Relaxed structures from a DFT study of a Si dangling bond (backed by three C) near the interface of SiO2 on 4H-SiC(1-100)

They can include metastable forms and reference structures, such as a clean host or a free molecule. Learned potentials proposed many of the starting structures, and made any amorphous part.

A periodic cell (C80H3O69Si112, charge -1), relaxed in HSE06:
264
Lattice="12.3112 0 0 0 10.0772 0 -0.1149 0.7693 25.09" pbc="T T T"
Si 10.71 5.138 0.16
Si 7.652 5.155 0.208
Si 4.533 5.279 0.189
C 7.781 7.061 0.209
C 4.612 7.193 0.169
H 3.039 10.03 0.191
Si 1.46 5.291 0.322
C 1.491 7.186 0.258
C 10.757 7.058 0.404
Si 3.025 2.793 1.135
C 6.077 4.577 1.061
Si 3.056 7.762 1.141
Si 6.183 7.766 1.056
Si 6.101 2.694 1.154
Si 9.182 2.719 1.243
Si 12.292 2.678 1.158
C 9.142 4.546 1.171
C 12.287 4.548 1.162
C 3.034 4.683 1.191
Si 9.234 7.747 1.215
Si 12.274 7.758 1.205
C 3.046 9.632 1.214
C 12.241 9.644 1.213
C 6.172 9.652 1.179
C 9.194 9.655 1.202
Si 1.498 0.204 2.049
Si 4.596 0.205 2.031
C 1.528 2.096 2.04
C 4.551 2.103 2.014
Si 7.67 0.194 2.102
Si 10.726 0.194 2.103
C 7.63 2.087 2.087
C 10.745 2.086 2.078
Si 6.118 5.217 2.88
Si 9.189 5.212 2.906
Si 12.267 5.203 2.916
C 3.056 7.141 2.931
C 6.153 7.117 2.861
Si 3.04 5.253 2.953
C 9.206 7.11 2.971
C 12.291 7.105 2.963
Si 1.511 2.718 3.815
Si 4.571 2.714 3.801
Si 7.652 2.716 3.835
Si 10.742 2.711 3.83
C 1.506 4.604 3.846
C 4.585 4.604 3.811
C 7.643 4.601 3.822
C 10.729 4.594 3.822
Si 1.513 7.749 3.829
Si 7.668 7.736 3.817
Si 10.749 7.733 3.838
Si 4.608 7.753 3.783
C 1.502 9.639 3.831
C 4.597 9.643 3.814
C 7.668 9.626 3.86
C 10.738 9.625 3.863
Si 3.048 0.189 4.698
Si 6.125 0.191 4.71
Si 9.205 0.186 4.734
Si 12.28 0.189 4.721
C 3.043 2.085 4.703
C 6.11 2.084 4.698
C 9.201 2.083 4.721
C 12.282 2.085 4.713
Si 1.502 5.229 5.61
Si 4.587 5.229 5.582
Si 7.656 5.229 5.588
Si 10.737 5.227 5.588
C 1.512 7.124 5.617
C 4.598 7.126 5.577
C 7.665 7.121 5.6
C 10.746 7.119 5.617
Si 3.04 2.709 6.467
Si 6.121 2.708 6.457
Si 9.208 2.71 6.486
Si 12.274 2.711 6.477
C 3.05 4.6 6.498
C 6.116 4.595 6.472
C 9.204 4.599 6.485
C 12.266 4.6 6.5
Si 3.058 7.744 6.481
Si 6.132 7.748 6.473
Si 9.207 7.745 6.488
Si 12.279 7.745 6.5
C 3.046 9.634 6.482
C 6.129 9.635 6.485
C 9.212 9.635 6.508
C 12.279 9.633 6.501
C 4.585 2.081 7.327
C 1.494 2.082 7.357
C 7.662 2.083 7.352
C 10.749 2.091 7.396
Si 1.504 10.265 7.37
Si 4.587 10.263 7.35
Si 7.67 10.267 7.367
Si 10.75 10.269 7.391
Si 6.118 5.227 8.231
C 6.141 7.119 8.247
Si 3.051 5.225 8.277
Si 9.207 5.231 8.256
Si 12.258 5.228 8.276
C 3.06 7.12 8.273
C 9.209 7.124 8.27
C 12.271 7.121 8.29
Si 1.484 2.7 9.119
Si 4.59 2.708 9.073
Si 7.662 2.711 9.113
C 1.485 4.59 9.148
C 7.653 4.598 9.094
Si 1.511 7.745 9.149
Si 4.62 7.734 9.139
Si 7.673 7.751 9.146
C 4.594 9.618 9.12
C 7.679 9.636 9.142
Si 10.75 2.716 9.178
C 4.605 4.596 9.168
C 10.725 4.607 9.21
Si 10.728 7.75 9.18
C 1.499 9.631 9.154
C 10.755 9.64 9.175
C 3.049 2.048 9.906
C 6.107 2.072 9.951
C 9.193 2.082 10.015
Si 3.058 10.229 10.001
Si 6.127 10.267 9.984
Si 9.215 10.277 10.038
C -0.017 2.099 10.104
Si -0.025 10.271 10.08
Si 7.646 5.237 10.835
Si 1.477 5.236 10.91
C 1.515 7.127 10.93
C 4.664 7.116 10.928
C 7.678 7.136 10.933
Si 4.645 5.222 10.972
Si 10.713 5.258 11.012
C 10.707 7.152 10.99
Si 3.032 2.7 11.599
Si 6.066 2.678 11.698
C 3.029 4.588 11.734
Si 9.207 2.688 11.782
C 6.205 4.551 11.846
C 9.116 4.567 11.777
Si 3.108 7.697 11.766
Si -0.034 7.761 11.804
Si 6.174 7.808 11.825
C 3.073 9.57 11.786
C 6.137 9.682 11.752
C 9.22 9.699 11.831
Si -0.016 2.752 11.915
C -0.051 4.648 11.923
Si 9.171 7.823 11.866
C -0.02 9.626 11.881
C 1.613 2.052 12.645
C 4.512 2.095 12.578
C 7.601 2.125 12.624
Si 4.59 10.283 12.637
C 10.732 2.088 12.706
Si 1.57 10.223 12.682
Si 7.647 10.336 12.658
Si 10.76 10.293 12.784
O 8.692 4.944 13.131
O 3.277 6.925 13.22
O 12.228 7.098 13.305
Si 2.982 5.336 13.434
Si 7.151 4.447 13.504
O 6.385 7.513 13.456
O 8.968 7.573 13.499
Si 0.076 5.504 13.609
H 10.665 2.479 13.729
O 2.119 2.527 13.926
O 7.313 2.837 13.863
H 4.63 9.835 14.044
Si 3.758 2.782 14.109
O 1.559 5.25 14.18
O 1.736 9.719 14.214
O 7.609 9.735 14.175
O 3.993 4.406 14.31
Si 7.657 8.109 14.327
O 10.822 9.833 14.36
O 6.629 5.119 14.84
O 11.395 5.085 14.812
O 4.193 2.092 15.476
O 2.799 7.744 15.745
Si 1.77 9.004 15.659
O 7.662 7.839 15.921
Si 11.192 9.418 15.887
O 0.244 8.533 15.951
Si 11.349 4.679 16.378
Si 6.114 5.163 16.367
O 11.031 3.095 16.463
O 5.084 6.413 16.454
O 9.966 8.68 16.603
O 2.296 10.098 16.744
O 11.524 0.623 16.787
Si 3.996 7.53 16.831
Si 4.204 2.841 16.91
O 5.491 3.789 16.947
O 2.963 3.855 17.105
O 0.462 4.923 17.145
O 10.14 5.444 17.103
O 4.636 9.028 17.079
O 7.44 5.265 17.229
Si 8.515 8.355 17.241
Si 11.708 2.031 17.478
O 0.946 2.421 17.71
Si 3.605 10.148 17.712
O 4.195 1.569 17.915
Si 1.542 3.921 17.851
Si 8.801 5.523 18.01
O 7.796 9.634 17.979
O 3.272 7.115 18.22
O 8.676 7.133 18.326
O 11.053 2.127 18.937
O 8.868 4.352 19.141
O 3.21 9.6 19.183
O 1.819 4.319 19.384
Si 8.024 10.194 19.526
Si 3.352 8.023 19.565
O 9.59 9.782 19.664
O 7.887 1.779 19.793
O 4.828 7.779 20.152
Si 8.55 3.249 20.325
O 11.724 8.177 20.345
Si 11.283 2.16 20.544
O 2.099 7.627 20.468
O 7.011 9.307 20.48
Si 10.68 9.362 20.784
Si 1.214 4.342 20.888
O 0.199 3.091 21.013
O 0.418 5.75 21.048
O 11.531 0.647 21.062
O 9.906 2.799 21.085
Si 0.628 7.358 21.079
Si 6.113 8.061 21.093
O 6.912 6.662 21.265
O 7.775 4.181 21.432
O 2.441 4.145 21.957
O 9.719 8.917 21.979
Si 7.818 5.647 22.178
O 9.255 6.418 22.285
O 5.474 8.358 22.536
O 0.636 7.909 22.579
Si 9.455 7.819 23.128
O 2.93 8.982 23.146
Si 2.749 4.518 23.508
Si 4.468 8.936 23.637
O 7.339 5.463 23.726
Si 1.397 8.799 23.674
O 0.762 10.311 23.704
O 4.105 5.418 23.767
O 4.97 10.496 23.761
O 7.647 0.885 23.886
O 10.492 0.92 23.908
O 1.476 5.442 23.905
O 8.038 8.174 23.919
O 10.673 8.277 24.115
Si 11.978 1.044 24.588
Si 6.177 1.115 24.579
Si 9.068 1.212 24.63
O 2.86 3.271 24.579
O -0.075 2.656 24.785
O 5.96 2.721 24.768
O 9.048 2.828 24.842

A periodic cell (C160H7O138Si224, charge +1), relaxed in HSE06:
529
Lattice="12.3112 10.0772 0 -12.3112 10.0772 0 -0.1149 0.7693 25.09" pbc="T T T"
Si -4.68 5.171 0.196
Si 4.519 5.285 0.185
C -4.541 7.077 0.206
C 7.787 7.055 0.195
C -7.694 7.198 0.154
C 1.497 7.188 0.25
C 4.607 7.196 0.174
H -9.263 10.044 0.187
H 3.041 10.032 0.181
Si -4.715 15.24 0.177
Si 4.538 15.36 0.174
C 1.508 17.275 0.242
Si 1.482 5.298 0.328
Si 1.504 15.39 0.295
Si -1.558 5.152 0.364
C -1.564 7.044 0.374
C -1.562 17.154 0.547
Si -1.592 15.344 0.58
Si 3.033 2.794 1.133
C -3.154 4.545 1.139
Si -9.231 7.775 1.139
Si -6.136 7.776 1.061
Si 3.057 7.769 1.145
Si 6.165 7.78 1.054
Si -0.018 12.716 1.143
Si -6.214 12.769 1.146
Si 6.1 12.774 1.143
Si 3.032 12.869 1.124
C -3.169 14.617 1.098
C -0.02 14.622 1.108
C -6.239 14.658 1.058
C 6.078 14.659 1.057
Si -3.122 2.701 1.236
Si -0.012 2.661 1.174
C -0.007 4.544 1.188
C 3.037 4.685 1.197
Si -3.091 7.76 1.208
Si -0.026 7.763 1.191
Si 9.175 7.799 1.228
C -9.258 9.641 1.209
C -0.071 9.645 1.199
C 3.047 9.638 1.206
C -6.136 9.662 1.168
C -3.112 9.66 1.188
C 6.172 9.659 1.173
C 9.186 9.67 1.216
Si -3.118 12.759 1.225
C 3.035 14.765 1.183
Si 0.028 17.888 1.196
C -0.057 19.744 1.222
C 1.536 2.102 2.041
Si -7.708 10.288 2.033
Si 1.502 10.279 2.046
Si 4.594 10.287 2.031
C -7.755 12.186 2.012
C 1.526 12.179 2.024
C 4.553 12.186 2.005
C -1.564 2.09 2.082
Si -10.793 10.293 2.064
Si -4.639 10.271 2.096
Si -1.582 10.265 2.101
Si 7.658 10.285 2.113
Si 10.73 10.279 2.119
C -4.67 12.173 2.068
C -1.562 12.167 2.069
C 7.634 12.174 2.075
Si -6.197 5.224 2.878
Si -3.127 5.218 2.923
Si 6.108 5.226 2.88
C -6.157 7.124 2.857
C -0.021 7.109 2.949
C 3.057 7.146 2.928
C 6.157 7.125 2.852
Si -3.142 15.312 2.938
Si -0.019 15.303 2.95
Si 3.053 15.339 2.947
C -0.012 17.201 2.944
C 3.062 17.226 2.922
Si -0.025 5.209 2.959
Si 3.047 5.26 2.959
C -3.099 7.114 2.955
C -3.11 17.205 2.965
Si -1.567 2.714 3.844
Si 1.518 2.718 3.825
C -4.665 4.602 3.805
C -1.581 4.599 3.822
C 1.515 4.606 3.849
C 4.59 4.609 3.809
Si -4.642 7.742 3.816
Si -1.559 7.738 3.842
Si -7.699 7.76 3.789
Si 1.515 7.755 3.832
Si 4.606 7.761 3.788
Si 7.657 7.752 3.83
C -10.802 9.648 3.833
C -7.709 9.649 3.81
C -4.637 9.632 3.849
C 1.502 9.645 3.823
C 4.598 9.649 3.809
Si -7.736 12.795 3.804
Si -4.655 12.786 3.832
Si -1.565 12.787 3.833
Si 1.513 12.789 3.812
Si 4.573 12.795 3.799
Si 7.653 12.794 3.836
C -4.667 14.677 3.798
C -1.58 14.683 3.799
C 1.511 14.682 3.825
C 4.587 14.685 3.803
Si -1.558 17.826 3.846
Si 1.528 17.84 3.836
C -1.571 9.629 3.855
C 7.667 9.636 3.86
C 10.741 9.632 3.866
Si -0.024 0.196 4.732
C -0.026 2.091 4.713
Si -9.254 10.272 4.708
Si -6.181 10.271 4.712
Si -3.103 10.265 4.736
Si -0.028 10.269 4.724
Si 3.049 10.269 4.702
Si 6.122 10.275 4.718
Si 9.205 10.27 4.744
C -9.262 12.167 4.702
C -6.194 12.165 4.689
C -3.105 12.166 4.712
C -0.028 12.169 4.704
C 3.043 12.166 4.693
C 6.112 12.167 4.691
C 9.202 12.165 4.719
Si -4.651 5.233 5.588
Si -1.573 5.232 5.601
Si 1.507 5.235 5.623
Si 4.589 5.235 5.587
C -7.711 7.13 5.571
C -4.642 7.125 5.589
C -1.563 7.123 5.611
C 1.513 7.129 5.611
C 4.601 7.131 5.572
C 7.666 7.124 5.595
Si -4.652 15.311 5.59
Si -1.572 15.312 5.595
Si 1.505 15.312 5.612
Si 4.59 15.311 5.582
C -1.562 17.201 5.609
C 1.514 17.205 5.608
Si -3.102 2.713 6.494
Si -0.034 2.714 6.487
Si 3.044 2.713 6.474
C -3.107 4.601 6.481
C -0.042 4.603 6.499
C 3.054 4.603 6.495
Si -9.249 7.748 6.484
Si -3.102 7.749 6.491
Si -0.03 7.748 6.505
Si 3.059 7.749 6.485
Si -6.175 7.751 6.473
Si 6.132 7.752 6.48
C -9.261 9.637 6.48
C -6.177 9.639 6.479
C -3.096 9.639 6.501
C -0.03 9.637 6.495
C 3.047 9.638 6.478
C 6.13 9.639 6.483
C 9.214 9.638 6.507
Si -6.185 12.787 6.459
Si -3.1 12.788 6.49
Si -0.035 12.789 6.481
Si 3.041 12.788 6.467
Si 6.123 12.788 6.459
C -6.189 14.675 6.462
C -3.105 14.679 6.473
C -0.043 14.68 6.488
C 3.05 14.679 6.485
C 6.12 14.675 6.461
Si -3.103 17.828 6.494
Si -0.028 17.827 6.505
C -0.028 19.714 6.5
C -7.721 12.16 7.322
C -4.645 12.163 7.347
C 4.586 12.16 7.32
C 7.663 12.162 7.349
C -1.561 2.093 7.394
C 1.498 2.085 7.355
Si -10.802 10.268 7.377
Si -7.719 10.265 7.354
Si -4.638 10.269 7.37
Si -1.559 10.271 7.395
Si 1.506 10.267 7.374
Si 4.588 10.266 7.356
Si 7.671 10.27 7.374
Si 10.752 10.272 7.399
C -1.56 12.171 7.389
C 1.496 12.162 7.35
C -6.167 7.121 8.239
C 6.144 7.121 8.244
Si -6.189 15.307 8.233
Si 6.121 15.307 8.23
Si -3.103 5.233 8.261
Si -0.051 5.231 8.283
Si 3.054 5.228 8.283
C -3.1 7.126 8.263
C -0.038 7.123 8.286
C 3.062 7.122 8.27
Si -3.102 15.31 8.259
Si -0.051 15.308 8.277
Si 3.052 15.304 8.276
C -3.101 17.203 8.265
C -0.039 17.2 8.284
C 3.061 17.198 8.265
Si 1.487 2.701 9.125
C -4.656 4.599 9.09
C 1.488 4.592 9.146
Si -7.689 7.735 9.138
Si 4.622 7.736 9.144
Si -4.636 7.752 9.146
C -7.714 9.619 9.116
C -4.629 9.638 9.138
C 4.596 9.619 9.118
C 7.681 9.637 9.142
Si -7.717 12.786 9.076
Si -4.647 12.789 9.117
Si 1.485 12.777 9.121
Si 4.591 12.785 9.074
Si 7.663 12.789 9.118
C -4.654 14.676 9.089
C 1.487 14.668 9.14
Si -1.56 2.717 9.184
C -1.585 4.609 9.208
C 4.609 4.598 9.162
Si 1.512 7.746 9.154
Si -1.581 7.752 9.182
Si 7.675 7.752 9.152
C -10.809 9.633 9.152
C -1.554 9.641 9.171
C 1.5 9.633 9.152
C 10.758 9.641 9.174
Si -1.559 12.793 9.181
C -1.584 14.686 9.203
C 4.606 14.674 9.158
Si -1.581 17.829 9.183
Si 1.513 17.823 9.15
C -9.258 12.126 9.903
C 3.051 12.126 9.901
C 6.108 12.15 9.948
C -6.201 12.15 9.948
Si -9.25 10.229 10.003
Si 3.06 10.229 10.004
Si -6.181 10.267 9.986
Si -3.094 10.278 10.041
Si 6.128 10.267 9.989
Si 9.217 10.277 10.044
C -3.115 12.161 10.011
C 9.195 12.16 10.014
C -0.015 2.099 10.102
Si -0.024 10.271 10.083
C -0.015 12.176 10.099
Si -0.021 20.35 10.084
Si -4.664 5.237 10.836
Si -4.663 15.314 10.837
Si 1.48 5.236 10.915
C -7.646 7.115 10.919
C -4.631 7.136 10.925
C 1.516 7.126 10.93
C 4.668 7.116 10.929
C 7.681 7.136 10.934
Si 1.479 15.313 10.909
C 1.517 17.204 10.924
Si 4.649 5.222 10.975
Si -1.597 5.258 11.016
C -1.602 7.152 10.985
Si -1.596 15.336 11.012
Si 4.646 15.299 10.971
C -1.603 17.23 10.988
Si -9.276 12.777 11.601
Si 3.033 12.777 11.599
C 3.033 4.588 11.733
C -6.172 9.68 11.749
Si -6.243 12.753 11.702
Si 6.066 12.756 11.7
C 3.031 14.665 11.729
C -3.194 4.566 11.776
Si 3.11 7.696 11.769
Si -6.136 7.806 11.819
Si -0.034 7.758 11.809
Si 6.178 7.809 11.835
C -9.235 9.569 11.782
C 3.075 9.569 11.784
C -3.089 9.698 11.83
C 6.139 9.682 11.754
C 9.222 9.698 11.831
Si -3.102 12.763 11.784
Si 9.209 12.765 11.786
C -6.103 14.627 11.844
C -3.193 14.642 11.774
C 6.205 14.628 11.842
Si -0.032 17.838 11.803
Si 3.11 17.774 11.763
Si -0.014 2.75 11.919
C -0.049 4.646 11.922
Si -3.139 7.822 11.862
C -0.02 9.624 11.88
Si -0.014 12.829 11.915
C -0.048 14.725 11.917
Si -3.138 17.9 11.872
C -0.016 19.703 11.88
C 1.615 2.05 12.645
Si -7.718 10.28 12.638
Si 4.591 10.283 12.64
C 1.613 12.128 12.641
C -7.796 12.17 12.577
C -4.708 12.199 12.625
C 4.512 12.172 12.577
C 7.602 12.202 12.622
C -1.577 2.085 12.707
Si -10.736 10.222 12.683
Si 1.57 10.222 12.681
Si -4.663 10.332 12.662
Si 7.649 10.338 12.661
C -1.576 12.165 12.704
Si -1.549 10.293 12.789
Si 10.763 10.29 12.787
O -3.622 4.943 13.128
O -3.618 15.025 13.126
O 3.281 6.922 13.219
O 3.279 17 13.213
O -0.091 7.09 13.306
O -0.082 17.174 13.3
Si 2.985 5.334 13.438
O -5.928 7.5 13.444
Si 2.983 15.411 13.434
O 6.394 7.518 13.465
O -3.341 7.565 13.49
Si -5.156 14.525 13.505
Si 7.149 14.524 13.506
O -3.338 17.653 13.505
Si 0.075 5.497 13.614
Si 0.077 15.581 13.606
H -1.644 2.478 13.731
H -1.643 12.557 13.727
O 2.122 2.527 13.924
O 2.118 12.605 13.921
O -4.994 12.914 13.861
O 7.31 12.913 13.86
H -7.677 9.828 14.042
H 4.63 9.832 14.045
Si -8.549 12.855 14.112
Si 3.757 12.856 14.11
O 1.561 5.25 14.18
O -10.561 9.717 14.213
O -4.704 9.719 14.174
O 1.736 9.714 14.21
O 7.614 9.741 14.179
O 1.559 15.326 14.177
O 3.996 4.402 14.312
Si -4.656 8.092 14.317
Si 7.666 8.117 14.339
O 3.993 14.48 14.309
O -1.489 9.838 14.365
O 10.824 9.815 14.358
O -5.686 5.116 14.843
O -0.914 5.057 14.814
O -5.681 15.195 14.841
O -0.922 15.159 14.802
O -8.115 12.157 15.475
O 4.184 12.159 15.476
O 2.797 7.741 15.742
Si 1.767 9 15.655
O 2.819 17.813 15.736
Si 1.787 19.07 15.654
O -4.657 7.801 15.906
O 7.685 7.865 15.941
O 0.242 8.529 15.948
Si -1.127 9.403 15.889
O 0.263 18.587 15.938
Si -1.093 19.479 15.878
Si -0.958 4.665 16.384
O -1.274 13.146 16.431
Si -0.967 14.734 16.361
Si -6.206 15.232 16.364
Si 6.116 15.222 16.372
O -1.284 3.085 16.509
O -7.22 6.396 16.481
O 5.078 6.407 16.453
O -2.352 8.645 16.587
O -2.305 18.747 16.63
O -10.008 10.083 16.75
O 2.294 10.094 16.739
Si -8.312 7.513 16.837
Si 3.992 7.523 16.828
O -0.819 10.671 16.824
O 11.57 10.692 16.761
Si -8.103 12.901 16.912
Si 4.2 12.905 16.912
O 5.488 13.85 16.948
O -6.821 13.857 16.948
O 2.961 3.83 17.106
O 0.471 4.918 17.139
O -2.163 5.436 17.112
O -7.671 9.007 17.105
O 4.634 9.018 17.092
O 2.957 13.916 17.115
O 0.453 14.98 17.136
O -2.18 15.48 17.102
O -4.863 5.223 17.232
Si -3.803 8.319 17.219
O -4.883 15.35 17.232
Si 8.557 8.344 17.26
Si -0.597 2.004 17.493
Si -0.617 12.096 17.469
Si -8.703 10.133 17.721
Si 3.597 10.142 17.71
O 0.933 12.476 17.716
O 0.934 2.426 17.776
Si 1.529 13.977 17.841
Si 1.546 3.924 17.854
O -4.533 9.601 17.946
O -8.109 11.63 17.921
O 4.194 11.634 17.92
Si -3.507 5.5 18.008
Si -3.517 15.584 18.002
O 7.901 9.627 18.058
O 3.266 7.102 18.218
O 3.246 17.178 18.219
O -3.647 7.11 18.324
O -3.61 17.191 18.338
O -1.284 12.241 18.927
O -1.277 1.999 18.955
O -3.431 4.331 19.153
O -9.105 9.584 19.196
O 3.187 9.594 19.18
O -3.476 14.426 19.155
O 1.832 4.361 19.382
O 1.787 14.384 19.383
Si -4.303 10.171 19.476
Si -8.949 8.006 19.558
Si 3.305 8.018 19.552
O -2.732 9.776 19.621
Si 8.025 10.163 19.612
O -4.449 11.828 19.744
O 7.911 11.826 19.852
O 9.524 9.667 19.976
O -7.465 7.747 20.125
O 4.752 7.765 20.212
Si -3.802 13.282 20.286
Si 8.576 13.309 20.338
O -0.518 18.254 20.341
O 2.04 7.622 20.441
O -0.642 8.158 20.377
Si -1.01 2.129 20.547
O -5.296 9.293 20.461
O 6.956 9.285 20.517
Si -1.061 12.25 20.529
O 2.155 17.676 20.529
Si -1.658 9.38 20.753
Si 1.212 4.344 20.87
Si 1.2 14.402 20.882
Si -1.533 19.399 20.91
O 0.219 3.074 20.979
O -0.802 10.732 21.041
O 0.154 13.18 21.038
O -2.374 2.79 21.101
O 0.385 5.732 21.071
Si 0.591 7.341 21.077
Si 6.059 8.036 21.1
Si -6.193 8.05 21.061
O 11.565 10.717 21.143
O -2.454 12.861 21.083
O 0.426 15.821 21.09
Si 0.674 17.42 21.093
O 6.867 6.627 21.239
O -5.372 6.663 21.259
O -4.641 14.169 21.407
O 7.812 14.25 21.457
O 2.429 4.149 21.958
O -2.648 8.989 21.961
O 2.432 14.198 21.951
Si -4.605 15.629 22.117
Si -4.498 5.641 22.177
O -3.116 16.34 22.237
O -2.189 18.835 22.287
O -3.068 6.433 22.369
O -6.83 8.345 22.513
O 0.632 7.889 22.585
O 5.511 8.305 22.591
O 0.618 17.99 22.606
Si -2.94 7.899 23.081
O -9.364 8.993 23.125
O 2.942 8.968 23.13
Si -2.882 17.677 23.1
Si 2.737 4.514 23.502
Si 2.754 14.583 23.488
Si -7.822 8.937 23.612
Si 4.473 8.927 23.637
O -4.988 5.466 23.726
Si 1.41 8.788 23.653
O -11.546 10.31 23.715
O 0.769 10.298 23.692
O -7.329 10.497 23.744
O 4.977 10.488 23.749
O -5.012 15.539 23.702
Si 1.43 18.892 23.655
O 4.087 5.427 23.767
O 4.1 15.494 23.758
O 1.456 5.425 23.924
O -4.312 8.243 23.925
O 8.151 8.19 23.928
O -1.815 10.946 23.901
O 7.654 10.95 23.888
O -4.659 10.985 23.873
O 1.476 15.515 23.895
H -1.616 5.503 24.045
O 10.498 10.895 23.956
O -1.667 8.126 24.062
O -1.74 17.178 24.267
Si -0.32 1.052 24.597
O 2.859 3.271 24.579
Si -0.326 11.107 24.567
Si -6.132 11.2 24.566
Si 6.175 11.194 24.569
Si -3.236 11.282 24.609
Si 9.069 11.276 24.634
O 2.857 13.347 24.572
O -0.102 2.667 24.781
O -0.095 12.729 24.758
O -6.347 12.808 24.757
O 5.97 12.801 24.757
O -3.219 12.908 24.812
O 9.089 12.894 24.828
